Relaxed structures from a DFT study of a free-standing (112) film of 8 cation layers cut from tetragonal (P42/nmc) HfO2; indexed on a 3.6 × 3.6 × 5.2 Å cell, with 1 NH3 taken up on each face per 36 Å² cell

They can include metastable forms, forms that only their symmetry keeps from distorting, and reference structures, such as a clean host or a free molecule. Many lattices were held, and may come from another functional. Learned potentials proposed many of the starting structures, and made any amorphous part.

A film (6 H, 16 Hf, 2 N and 32 O atoms), relaxed in r2SCAN+rVV10:
56
Lattice="5.0421 0 0 0 7.2123 0 0 0 31.5" pbc="T T F"
H 1.89 4.349 6.975
H 1.042 0.344 7.516
H 1.833 1.8 7.53
O 2.215 3.773 7.667
N 1.747 0.898 7.988
O 3.946 5.756 9.331
Hf 2.714 4.103 9.529
Hf 2.731 0.241 9.638
O 1.521 5.819 9.679
O 3.64 2.198 9.763
O 1.215 3.631 10.879
Hf 0.113 5.724 11.059
O 1.391 0.674 11.259
O 3.953 0.151 11.436
Hf 4.894 2.161 11.409
O 3.788 4.212 11.499
O 3.523 2.126 12.928
O 1.045 5.594 12.874
Hf 2.427 0.409 13.106
Hf 2.459 4.019 13.133
O 1.026 2.454 13.238
O 3.431 5.913 13.536
O 1.054 0.31 14.638
O 3.72 3.83 14.765
Hf 4.962 5.84 14.862
Hf 4.999 2.213 14.994
O 3.622 0.679 15.07
O 1.207 4.216 15.082
O 1.252 2.08 16.603
Hf 2.535 4.128 16.633
O 3.846 5.7 16.613
Hf 2.598 0.497 16.83
O 3.798 2.523 16.907
O 1.334 6.082 16.876
O 4.104 0.444 18.165
O 1.468 3.977 18.378
Hf 0.058 2.327 18.531
Hf 0.095 5.938 18.545
O 1.435 0.645 18.776
O 4.046 4.214 18.75
O 3.67 2.147 20.132
Hf 2.644 4.153 20.22
O 3.577 6.183 20.225
O 1.093 5.629 20.464
Hf 2.364 0.601 20.587
O 1.183 2.664 20.584
O 3.87 4.146 21.889
O 0.961 0.521 21.978
Hf 4.752 6.115 22.039
Hf 4.829 2.247 22.072
O 3.575 0.589 22.311
N 0.675 2.801 23.795
O 0.219 5.683 23.891
H 0.577 3.723 24.213
H 1.347 2.253 24.317
H 0.627 6.275 24.525

A film (6 H, 16 Hf, 2 N and 32 O atoms), relaxed in r2SCAN+rVV10:
56
Lattice="5.0421 0 0 0 7.2123 0 0 0 31.6" pbc="T T F"
H 2.784 3.223 7.005
H 1.614 4.353 7.19
N 2.207 3.698 7.69
H 1.625 1.916 7.94
O 1.682 0.989 8.251
O 3.956 5.789 9.412
Hf 2.744 4.121 9.64
Hf 2.726 0.262 9.711
O 1.532 5.796 9.749
O 3.697 2.213 9.833
O 1.288 3.63 11.036
Hf 0.125 5.765 11.133
O 1.383 0.661 11.322
O 3.937 0.169 11.505
Hf 4.904 2.176 11.495
O 3.842 4.217 11.577
O 3.513 2.133 12.986
O 1.05 5.623 12.953
Hf 2.421 0.412 13.195
Hf 2.448 4.017 13.187
O 1.033 2.42 13.334
O 3.433 5.91 13.598
O 1.071 0.298 14.755
O 3.717 3.824 14.831
Hf 4.956 5.836 14.929
O 3.627 0.678 15.134
Hf 4.999 2.214 15.083
O 1.209 4.22 15.143
O 1.261 2.09 16.68
Hf 2.532 4.126 16.704
O 3.853 5.695 16.68
Hf 2.591 0.491 16.897
O 3.805 2.525 16.981
O 1.348 6.064 16.972
O 4.103 0.44 18.229
O 1.473 3.965 18.457
Hf 0.058 2.326 18.609
Hf 0.094 5.938 18.624
O 1.434 0.648 18.85
O 4.047 4.215 18.828
O 3.673 2.144 20.208
Hf 2.643 4.152 20.296
O 3.576 6.185 20.302
O 1.093 5.629 20.539
Hf 2.363 0.602 20.664
O 1.186 2.663 20.668
O 3.87 4.146 21.966
O 0.96 0.52 22.055
Hf 4.751 6.116 22.117
Hf 4.829 2.247 22.152
O 3.573 0.588 22.389
N 0.675 2.798 23.876
O 0.226 5.68 23.967
H 0.58 3.721 24.291
H 1.346 2.25 24.398
H 0.65 6.267 24.595

A film (6 H, 16 Hf, 2 N and 32 O atoms), relaxed in r2SCAN+rVV10:
56
Lattice="5.0421 0 0 0 7.2123 0 0 0 32.4" pbc="T T F"
H 2.753 0.586 7.003
H 3.788 3.721 7.472
H 2.992 5.171 7.539
O 2.75 7.188 7.74
N 3.118 4.273 7.995
O 1.149 1.893 9.484
Hf 2.414 0.271 9.633
Hf 2.319 3.636 9.743
O 3.574 2.063 9.769
O 1.489 5.608 9.966
O 4.098 7.018 10.687
Hf 4.951 1.8 11.161
O 3.631 4.223 11.36
O 1.078 3.519 11.563
Hf 0.199 5.581 11.577
O 1.335 0.363 11.759
O 3.619 1.832 12.705
Hf 2.627 3.709 13.104
O 1.442 5.447 13.318
O 4 6.165 13.302
Hf 2.451 0.319 13.52
O 1.447 2.227 13.911
O 4.025 3.802 14.568
Hf 4.99 5.697 15.034
O 3.779 0.765 15.25
O 1.301 0.029 15.257
Hf 0.129 2.295 15.434
O 1.151 4.211 15.829
O 3.672 5.713 16.564
Hf 2.651 0.417 16.959
O 1.257 1.946 17.142
O 3.82 2.68 17.136
Hf 2.469 4.227 17.359
O 1.505 6.123 17.825
O 3.967 0.483 18.484
Hf 4.972 2.39 18.872
O 1.477 3.76 19.09
O 3.96 4.477 19.074
Hf 0.107 6.212 19.289
O 1.097 0.879 19.688
O 3.855 2.348 20.633
Hf 2.721 4.342 20.816
O 3.598 6.403 20.831
O 1.111 5.702 21.033
Hf 2.43 0.91 21.231
O 1.576 2.905 21.705
O 4.012 4.313 22.425
O 1.055 0.646 22.626
Hf 4.84 6.287 22.65
Hf 4.937 2.438 22.761
O 3.672 0.818 22.908
N 0.582 5.65 24.405
O 0.225 2.735 24.655
H 0.453 4.751 24.858
H 1.249 6.201 24.933
H 0.216 2.131 25.397
